Relaxed crystal structures

BiSe (P-3m1), relaxed in r2SCAN:
{"group": "P-3m1", "cell": {"a": 4.223, "c": 24.282}, "sites": [["Se", "2d", "1/3", "2/3", 0.0628], ["Bi", "2c", 0, 0, 0.1249], ["Se", "2d", "2/3", "1/3", 0.2043], ["Bi", "2d", "1/3", "2/3", 0.282], ["Se", "2c", 0, 0, 0.3454], ["Bi", "2d", "2/3", "1/3", 0.4638]]}

Bi2CdS3Cl2 (C2/m), relaxed in r2SCAN:
{"group": "C2/m", "cell": {"a": 12.784, "b": 3.972, "c": 8.678, "beta": 115.65}, "sites": [["Cd", "2a", 0, 0, 0], ["Bi", "4i", 0.8266, 0, 0.3646], ["S", "4i", 0.1647, 0, 0.3244], ["S", "2d", 0, 0.5, 0.5], ["Cl", "4i", 0.3745, 0, 0.0404]]}

Bi2CdSe3Br2 (C2/m), relaxed in r2SCAN:
{"group": "C2/m", "cell": {"a": 14.308, "b": 4.128, "c": 11.876, "beta": 132.74}, "sites": [["Cd", "2a", 0, 0, 0], ["Bi", "4i", 0.812, 0, 0.4056], ["Se", "4i", 0.128, 0, 0.31], ["Se", "2d", 0, 0.5, 0.5], ["Br", "4i", 0.3349, 0, -0.0632]]}

Bi2CdSe3Cl2 (C2/m), relaxed in r2SCAN:
{"group": "C2/m", "cell": {"a": 13.223, "b": 4.072, "c": 8.921, "beta": 114.76}, "sites": [["Cd", "2a", 0, 0, 0], ["Bi", "4i", 0.8258, 0, 0.3586], ["Se", "4i", 0.1628, 0, 0.3228], ["Se", "2d", 0, 0.5, 0.5], ["Cl", "4i", 0.378, 0, 0.0379]]}

Bi2InS4Cl (C2/m), relaxed in r2SCAN:
{"group": "C2/m", "cell": {"a": 12.536, "b": 3.916, "c": 8.853, "beta": 116.9}, "sites": [["In", "2a", 0, 0, 0], ["Bi", "4i", 0.797, 0, 0.2645], ["S", "4i", 0.1674, 0, 0.3084], ["Cl", "2d", 0, 0.5, 0.5], ["S", "4i", 0.3776, 0, 0.0562]]}

Bi2InTe4I (C2/m), relaxed in r2SCAN:
{"group": "C2/m", "cell": {"a": 14.313, "b": 4.346, "c": 10.544, "beta": 119.27}, "sites": [["In", "2a", 0, 0, 0], ["Bi", "4i", 0.7942, 0, 0.2381], ["Te", "4i", 0.1746, 0, 0.2993], ["I", "2d", 0, 0.5, 0.5], ["Te", "4i", 0.3835, 0, 0.0691]]}

Bi2GaSe4Cl (C2/m), relaxed in r2SCAN:
{"group": "C2/m", "cell": {"a": 12.833, "b": 3.978, "c": 9.656, "beta": 120.49}, "sites": [["Ga", "2a", 0, 0, 0], ["Bi", "4i", 0.804, 0, 0.2498], ["Se", "4i", 0.1668, 0, 0.2893], ["Cl", "2d", 0, 0.5, 0.5], ["Se", "4i", 0.3892, 0, 0.0637]]}
